Relaxed structures: bilayer As2Te3

The layers stand free in vacuum.

One layer alone (As2Te3), relaxed in r2SCAN+rVV10:
5
Lattice="4.0377 0 0 -2.0188 3.4967 0 0 0 32.4" pbc="T T F"
Te 0 0 17.769
As 0 2.331 19.354
Te 2.019 1.166 21.209
As 0 0 23.065
Te 0 2.331 24.65
